Relaxed structures from a DFT study of Si3Ge (P-4m2) with B on 12.5% of the Ge sites (1.5×10²¹ cm⁻³); ordered alloy, periodic array of neutral dopants, at the undoped r2SCAN lattice

They can include metastable forms, forms that only their symmetry keeps from distorting, and reference structures, such as a clean host or a free molecule. Many lattices were held, and may come from another functional.

A doped cell (Ge7BSi24), relaxed in r2SCAN on the undoped crystal's lattice:
{"group": "I-42m", "cell": {"a": 10.99, "c": 10.985}, "sites": [["B", "2a", 0, 0, 0], ["Ge", "2b", 0, 0, 0.5], ["Ge", "4c", 0, 0.5, 0], ["Ge", "8i", 0.2453, 0.2453, 0.0014], ["Si", "8i", 0.1092, 0.1092, 0.1119], ["Si", "8i", 0.1271, 0.1271, 0.6282], ["Si", "16j", 0.001, 0.2454, 0.2452], ["Si", "16j", 0.1254, 0.3727, 0.3701]]}
